Relaxed structures from a DFT study of these cases:
- Ag in place of one Si atom in the top plane of the Si-terminated MnP-type RhSi(011) surface; axes b < a < c
- Ag in place of one Si atom 1.4 Å below the Si-terminated MnP-type RhSi(011) surface; axes b < a < c
- Ag in place of one Si atom 2.6 Å below the Si-terminated MnP-type RhSi(011) surface; axes b < a < c
- Ag in place of one Si atom 4.2 Å below the Si-terminated MnP-type RhSi(011) surface; axes b < a < c

They can include metastable forms, forms that only their symmetry keeps from distorting, and reference structures, such as a clean host or a free molecule. Many lattices were held, and may come from another functional. Learned potentials proposed many of the starting structures, and made any amorphous part.

A slab (1 Ag, 32 Rh and 31 Si atoms), relaxed in rev-vdW-DF2 with the first 20 atoms held:
64
Lattice="9.0261 0 0 -2.1576 8.7645 0 0 0 23.6" pbc="T T F"
Si 0.008 1.305 5.5
Si 6.682 4.062 5.5
Si 3.442 5.688 5.5
Si 1.09 8.444 5.5
Rh -0.078 3.615 6.226
Rh 4.418 3.594 6.226
Rh -1.174 7.976 6.226
Rh 3.356 7.998 6.226
Rh 2.271 1.739 6.491
Rh 6.801 1.761 6.491
Rh 1.209 6.143 6.491
Rh 5.705 6.121 6.491
Si 4.537 1.292 7.217
Si 2.185 4.05 7.217
Si -1.054 5.675 7.217
Si 5.619 8.432 7.217
Si 1.077 0.468 8.293
Si 7.751 3.225 8.293
Si 4.511 4.85 8.293
Si 2.159 7.607 8.293
Rh 5.501 2.735 9.049
Rh 1.02 2.767 9.062
Rh -0.095 7.116 9.051
Rh 4.459 7.15 9.052
Rh 3.344 0.877 9.272
Rh 7.898 0.924 9.275
Rh 2.307 5.307 9.281
Rh 6.785 5.262 9.293
Si 5.636 0.449 9.977
Si 3.263 3.186 9.998
Si 0.044 4.828 10.002
Si 6.699 7.581 10.013
Si -0.206 2.384 11.107
Si 5.583 4.032 11.095
Si 3.228 6.777 11.096
Si -0.021 8.395 11.1
Rh 2.06 1.947 11.834
Rh 6.543 1.922 11.8
Rh 0.954 6.3 11.812
Rh 5.489 6.344 11.839
Rh 4.402 0.059 11.981
Rh 8.943 0.104 12.037
Rh 7.841 4.44 12.028
Rh 3.348 4.496 12.016
Si 4.314 2.367 12.732
Si 1.107 3.988 12.809
Si -1.26 6.768 12.78
Si 4.499 8.405 12.803
Si 6.733 3.162 13.927
Si 1.207 7.524 13.933
Si 0.942 1.518 14.046
Si 4.318 5.83 13.956
Rh 3.27 1.043 14.441
Rh 2.024 5.389 14.494
Rh 6.688 5.511 14.529
Rh 7.657 0.979 14.552
Rh -0.133 3.553 14.739
Rh 4.548 3.558 14.7
Rh -1.053 7.971 14.795
Rh 3.423 7.924 14.869
Si 5.696 7.494 15.33
Si 5.428 1.489 15.387
Si -0.099 5.847 15.397
Ag 2.194 3.04 16.051

A slab (1 Ag, 32 Rh and 31 Si atoms), relaxed in rev-vdW-DF2 with the first 20 atoms held:
64
Lattice="9.0261 0 0 -2.1576 8.7645 0 0 0 23.6" pbc="T T F"
Si 0.008 1.305 5.5
Si 6.682 4.062 5.5
Si 3.442 5.688 5.5
Si 1.09 8.444 5.5
Rh -0.078 3.615 6.226
Rh 4.418 3.594 6.226
Rh -1.174 7.976 6.226
Rh 3.356 7.998 6.226
Rh 2.271 1.739 6.491
Rh 6.801 1.761 6.491
Rh 1.209 6.143 6.491
Rh 5.705 6.121 6.491
Si 4.537 1.292 7.217
Si 2.185 4.05 7.217
Si -1.054 5.675 7.217
Si 5.619 8.432 7.217
Si 1.077 0.468 8.293
Si 7.751 3.225 8.293
Si 4.511 4.85 8.293
Si 2.159 7.607 8.293
Rh 4.455 7.155 9.042
Rh 5.507 2.733 9.062
Rh 1.012 2.773 9.057
Rh -0.094 7.119 9.063
Rh 3.349 0.875 9.259
Rh 7.896 0.929 9.273
Rh 2.308 5.307 9.264
Rh 6.784 5.26 9.29
Si 5.634 0.451 9.99
Si 3.259 3.179 9.997
Si 0.039 4.824 9.991
Si 6.693 7.577 10.003
Si -0.187 2.37 11.148
Si 5.594 4.02 11.101
Si 3.238 6.781 11.088
Si -0.017 8.422 11.121
Rh 6.56 1.911 11.831
Rh 2.106 1.981 11.792
Rh 0.969 6.297 11.774
Rh 5.498 6.335 11.823
Rh 4.392 0.069 12.006
Rh 8.946 0.101 11.973
Rh 7.845 4.448 12.038
Rh 3.374 4.499 11.991
Si 1.126 3.998 12.721
Si 4.3 2.377 12.764
Si -1.262 6.795 12.773
Si 4.524 8.388 12.776
Si 6.726 3.174 13.923
Si 1.21 7.506 13.889
Si 4.377 5.833 13.954
Rh 7.588 1.016 14.547
Rh 3.257 1.062 14.522
Rh 2.105 5.328 14.507
Rh 6.683 5.478 14.528
Rh -0.065 3.539 14.684
Rh 4.503 3.567 14.79
Rh 3.413 7.881 14.808
Rh -0.954 7.851 14.863
Si 2.203 3.047 15.132
Si 5.421 1.439 15.331
Si -0.076 5.772 15.325
Si 5.747 7.535 15.313
Ag 0.706 1.352 16.214

A slab (1 Ag, 32 Rh and 31 Si atoms), relaxed in rev-vdW-DF2 with the first 20 atoms held:
64
Lattice="9.0261 0 0 -2.1576 8.7645 0 0 0 23.6" pbc="T T F"
Si 0.008 1.305 5.5
Si 6.682 4.062 5.5
Si 3.442 5.688 5.5
Si 1.09 8.444 5.5
Rh -0.078 3.615 6.226
Rh 4.418 3.594 6.226
Rh -1.174 7.976 6.226
Rh 3.356 7.998 6.226
Rh 2.271 1.739 6.491
Rh 6.801 1.761 6.491
Rh 1.209 6.143 6.491
Rh 5.705 6.121 6.491
Si 4.537 1.292 7.217
Si 2.185 4.05 7.217
Si -1.054 5.675 7.217
Si 5.619 8.432 7.217
Si 1.077 0.468 8.293
Si 7.751 3.225 8.293
Si 4.511 4.85 8.293
Si 2.159 7.607 8.293
Rh 1.008 2.787 9.01
Rh 5.505 2.734 9.084
Rh -0.089 7.107 9.071
Rh 4.456 7.157 9.058
Rh 2.296 5.317 9.249
Rh 3.352 0.877 9.286
Rh 7.898 0.924 9.255
Rh 6.777 5.247 9.281
Si 5.637 0.462 10.006
Si 3.277 3.184 10.014
Si 0.035 4.832 10.009
Si 6.703 7.566 10.004
Si -0.229 2.377 11.061
Si 3.199 6.776 11.078
Si 0.011 8.413 11.11
Si 5.543 3.982 11.176
Rh 1.97 1.99 11.69
Rh 6.625 1.87 11.774
Rh 0.904 6.291 11.844
Rh 5.503 6.326 11.815
Rh 3.281 4.609 11.93
Rh 8.981 0.065 12.025
Rh 7.835 4.408 12.037
Rh 2.275 8.719 12.027
Si 1.111 3.98 12.775
Si -1.281 6.735 12.8
Si 4.565 8.378 12.762
Ag 4.278 2.402 13.037
Si 1.08 1.428 13.933
Si 6.747 3.131 13.987
Si 4.382 5.661 13.961
Si 1.208 7.574 13.992
Rh 7.728 0.957 14.509
Rh 2.111 5.326 14.523
Rh 6.728 5.431 14.586
Rh 0.013 3.504 14.777
Rh -1.062 7.932 14.838
Rh 3.449 7.893 14.757
Rh 3.223 0.994 15.055
Rh 4.574 3.639 15.35
Si -0.079 5.822 15.332
Si 5.69 7.442 15.283
Si 5.52 1.449 15.374
Si 2.294 3.109 15.455

A slab (1 Ag, 32 Rh and 31 Si atoms), relaxed in rev-vdW-DF2 with the first 20 atoms held:
64
Lattice="9.0261 0 0 -2.1576 8.7645 0 0 0 23.6" pbc="T T F"
Si 0.008 1.305 5.5
Si 6.682 4.062 5.5
Si 3.442 5.688 5.5
Si 1.09 8.444 5.5
Rh -0.078 3.615 6.226
Rh 4.418 3.594 6.226
Rh -1.174 7.976 6.226
Rh 3.356 7.998 6.226
Rh 2.271 1.739 6.491
Rh 6.801 1.761 6.491
Rh 1.209 6.143 6.491
Rh 5.705 6.121 6.491
Si 4.537 1.292 7.217
Si 2.185 4.05 7.217
Si -1.054 5.675 7.217
Si 5.619 8.432 7.217
Si 1.077 0.468 8.293
Si 7.751 3.225 8.293
Si 4.511 4.85 8.293
Si 2.159 7.607 8.293
Rh 5.473 2.671 8.905
Rh 1.012 2.771 9.077
Rh 6.77 5.288 9.124
Rh -0.101 7.122 9.059
Rh 4.45 7.148 9.1
Rh 3.321 0.876 9.284
Rh 7.899 0.918 9.288
Rh 2.293 5.287 9.309
Si 5.632 0.482 10.009
Si 3.284 3.194 10.049
Si -0.039 4.827 10.042
Si 6.683 7.546 10.031
Si -0.217 2.381 11.104
Ag 5.555 4.079 11.125
Si 3.168 6.77 11.109
Si -0.036 8.441 11.1
Rh 0.894 6.343 11.785
Rh 6.601 1.795 11.871
Rh 2.05 1.988 11.855
Rh 5.404 6.529 11.949
Rh 4.368 0.058 12.006
Rh 8.981 0.12 12.066
Rh 3.195 4.559 12.147
Rh -1.064 4.371 12.181
Si 4.324 2.36 12.722
Si -1.292 6.73 12.785
Si 1.091 4.042 12.927
Si 4.467 8.446 12.889
Si 0.902 1.429 13.993
Si 6.769 3.131 13.959
Si 4.29 5.832 14.011
Si 1.178 7.477 13.957
Rh 3.25 1.059 14.526
Rh 6.657 5.455 14.552
Rh 7.669 0.949 14.664
Rh 4.483 3.559 14.726
Rh 2.072 5.325 14.774
Rh -1.103 7.933 14.805
Rh -0.048 3.505 14.914
Rh 3.366 7.914 14.91
Si 5.454 1.479 15.344
Si 2.241 3.034 15.406
Si -0.153 5.841 15.37
Si 5.658 7.455 15.384
